Relaxed crystal structures

CsMoO2F3 (Imma), relaxed in PBE:
{"group": "Imma", "cell": {"a": 5.69, "b": 6.652, "c": 14.647}, "sites": [["Cs", "4e", 0, 0.25, 0.6259], ["Mo", "4e", 0, 0.25, 0.1374], ["O", "8i", 0.2332, 0.25, 0.0638], ["F", "4c", 0.25, 0.25, 0.25], ["F", "8h", 0, 0.0323, 0.8329]]}

PbB2O3F2 (P31m), relaxed in PBE:
{"group": "P31m", "cell": {"a": 4.583, "c": 4.894}, "sites": [["Pb", "1a", 0, 0, 0], ["O", "3c", 0.4054, 0, 0.3183], ["B", "2b", "1/3", "2/3", 0.4171], ["F", "2b", "1/3", "2/3", 0.7145]]}

SrB2O3F2 (P31m), relaxed in PBE:
{"group": "P31m", "cell": {"a": 4.505, "c": 4.692}, "sites": [["Sr", "1a", 0, 0, 0], ["O", "3c", 0.389, 0, 0.3961], ["B", "2b", "1/3", "2/3", 0.4828], ["F", "2b", "1/3", "2/3", 0.8117]]}

BaBOF3 (P21), relaxed in PBE:
{"group": "P2_1", "cell": {"a": 5.039, "b": 4.462, "c": 8.305, "beta": 91.86}, "sites": [["Ba", "2a", 0.26, 0.92, 0.1745], ["F", "2a", 0.2476, 0.4211, 0], ["O", "2a", 0.0976, 0.0104, 0.4842], ["B", "2a", 0.1328, 0.328, 0.5038], ["F", "2a", 0.2902, 0.424, 0.3654], ["F", "2a", 0.2988, 0.3796, 0.6499]]}

BaB2OF6 (C2/c), relaxed in PBE:
{"group": "C2/c", "cell": {"a": 5.115, "b": 13.201, "c": 8.19, "beta": 96.77}, "sites": [["Ba", "4e", 0, 0.5953, 0.25], ["O", "4e", 0, 0.9252, 0.25], ["B", "8f", 0.9011, 0.8726, 0.3814], ["F", "8f", 0.6822, 0.9296, 0.4369], ["F", "8f", 0.8017, 0.7745, 0.3391], ["F", "8f", 0.0902, 0.863, 0.5247]]}

BaB2OF6 (C2), relaxed in PBE:
{"group": "C2", "cell": {"a": 8.816, "b": 7.153, "c": 6.23, "beta": 127.45}, "sites": [["Ba", "2a", 0, 0.387, 0], ["O", "2a", 0, -0.0071, 0], ["B", "4c", 0.1781, 0.9056, 0.2029], ["F", "4c", 0.3297, 0.0057, 0.2308], ["F", "4c", 0.194, 0.7163, 0.1452], ["F", "4c", 0.2171, 0.9055, 0.4632]]}

BaB2OF6 (C2/c), relaxed in PBE:
{"group": "C2/c", "cell": {"a": 8.797, "b": 7.128, "c": 10.183, "beta": 107.6}, "sites": [["Ba", "4e", 0, 0.1947, 0.25], ["O", "4e", 0, 0.8072, 0.25], ["B", "8f", -0.0204, 0.7043, 0.3645], ["F", "8f", 0.0303, 0.8129, 0.4875], ["F", "8f", 0.8124, 0.6603, 0.3425], ["F", "8f", 0.0646, 0.5311, 0.3873]]}

SrB2OF6 (C2/c), relaxed in PBE:
{"group": "C2/c", "cell": {"a": 4.981, "b": 12.569, "c": 7.964, "beta": 98.68}, "sites": [["Sr", "4e", 0, 0.5909, 0.25], ["O", "4e", 0, 0.9255, 0.25], ["B", "8f", 0.904, 0.8698, 0.3848], ["F", "8f", 0.6756, 0.9279, 0.4377], ["F", "8f", 0.8079, 0.7658, 0.341], ["F", "8f", 0.1027, 0.8623, 0.5345]]}

CaB2O3F2 (P31m), relaxed in PBE:
{"group": "P31m", "cell": {"a": 4.449, "c": 4.556}, "sites": [["Ca", "1a", 0, 0, 0], ["O", "3c", 0.381, 0, 0.3603], ["B", "2b", "1/3", "2/3", 0.4531], ["F", "2b", "1/3", "2/3", 0.7864]]}
